Relaxed surfaces of RbCu4S3 (P4/mmm)

Miller indices refer to the conventional cell with roughly a = 3.9 Å, c = 9.5 Å. A slab's termination, or an adsorbate's site, needn't be the most stable one. Unless it was free, the lattice is the bulk crystal's, which may come from another functional.

A (001) slab (8 Cu, 2 Rb and 6 S atoms), relaxed in r2SCAN:
16
Lattice="5.5035 0 0 0 5.5035 0 0 0 25.3832" pbc="T T F"
Rb 0 0 8.351
S 2.752 0 10.012
S 0 2.752 10.012
Cu 1.415 1.415 11.234
Cu 4.088 1.415 11.234
Cu 1.415 4.088 11.234
Cu 4.088 4.088 11.234
S 0 0 12.657
S 2.752 2.752 12.726
Cu 1.337 1.337 14.149
Cu 4.167 1.337 14.149
Cu 1.337 4.167 14.149
Cu 4.167 4.167 14.149
S 2.752 0 15.371
S 0 2.752 15.371
Rb 2.752 2.752 17.032

A (001) slab with Cl added as an adsorbate (1 Cl, 16 Cu, 4 Rb and 12 S atoms), relaxed in r2SCAN with the first 18 atoms held:
33
Lattice="5.5035 5.5035 0 -5.5035 5.5035 0 0 0 25.3832" pbc="T T F"
Rb 0 0 7.101
Rb 0 5.503 7.101
S 0 2.752 8.762
S -2.752 5.503 8.762
S 2.752 5.503 8.762
S 0 8.255 8.762
Cu -1.415 1.415 9.984
Cu 1.415 1.415 9.984
Cu -4.088 4.088 9.984
Cu -1.415 4.088 9.984
Cu 1.415 4.088 9.984
Cu 4.088 4.088 9.984
Cu -1.415 6.919 9.984
Cu 1.415 6.919 9.984
S 0 0 11.407
S 0 5.503 11.407
S -2.752 2.752 11.476
S 2.752 2.752 11.476
Cu 1.332 1.364 12.905
Cu -1.332 4.14 12.905
Cu -1.332 6.867 12.905
Cu 1.332 9.643 12.905
Cu 1.366 4.159 12.958
Cu 4.138 4.159 12.958
Cu 1.366 6.848 12.958
Cu 4.138 6.848 12.958
S -2.752 5.503 14.019
S 0 2.752 14.102
S 2.752 5.503 14.144
S 0 8.255 14.102
Rb -2.752 2.984 16.304
Rb -2.752 8.023 16.304
Cl -2.752 5.503 17.95

A (001) slab with Cl added as an adsorbate (1 Cl, 16 Cu, 4 Rb and 12 S atoms), relaxed in r2SCAN with the first 18 atoms held:
33
Lattice="5.5035 5.5035 0 -5.5035 5.5035 0 0 0 25.3832" pbc="T T F"
Rb 0 0 7.101
Rb 0 5.503 7.101
S 0 2.752 8.762
S -2.752 5.503 8.762
S 2.752 5.503 8.762
S 0 8.255 8.762
Cu -1.415 1.415 9.984
Cu 1.415 1.415 9.984
Cu -4.088 4.088 9.984
Cu -1.415 4.088 9.984
Cu 1.415 4.088 9.984
Cu 4.088 4.088 9.984
Cu -1.415 6.919 9.984
Cu 1.415 6.919 9.984
S 0 0 11.407
S 0 5.503 11.407
S -2.752 2.752 11.476
S 2.752 2.752 11.476
Cu -1.341 1.359 12.941
Cu 1.337 4.132 12.927
Cu -4.144 4.163 12.941
Cu -1.353 4.15 12.949
Cu 4.163 4.163 12.927
Cu -1.372 6.841 12.927
Cu 1.343 6.846 12.883
Cu 1.352 1.352 12.969
S -0.004 2.756 14.124
S -2.747 5.499 14.124
S 2.736 5.507 14.061
S 0.003 8.239 14.061
Rb 2.939 2.939 16.271
Rb 2.649 8.152 16.265
Cl 5.017 5.017 17.253

A (001) slab (16 Cu, 4 Rb and 12 S atoms), relaxed in r2SCAN with the first 18 atoms held:
32
Lattice="5.5035 5.5035 0 -5.5035 5.5035 0 0 0 25.3832" pbc="T T F"
Rb 0 0 7.101
Rb 0 5.503 7.101
S 0 2.752 8.762
S -2.752 5.503 8.762
S 2.752 5.503 8.762
S 0 8.255 8.762
Cu -1.415 1.415 9.984
Cu 1.415 1.415 9.984
Cu -4.088 4.088 9.984
Cu -1.415 4.088 9.984
Cu 1.415 4.088 9.984
Cu 4.088 4.088 9.984
Cu -1.415 6.919 9.984
Cu 1.415 6.919 9.984
S 0 0 11.407
S 0 5.503 11.407
S -2.752 2.752 11.476
S 2.752 2.752 11.476
Cu 1.331 1.333 12.911
Cu -1.331 4.17 12.911
Cu 1.34 4.166 12.917
Cu 4.163 4.166 12.917
Cu -1.331 6.837 12.911
Cu 1.34 6.841 12.917
Cu 4.163 6.841 12.917
Cu 1.331 9.674 12.911
S 0 2.752 14.137
S -2.752 5.503 14.132
S 2.752 5.503 14.143
S 0 8.255 14.137
Rb -2.752 2.77 15.808
Rb -2.752 8.237 15.808
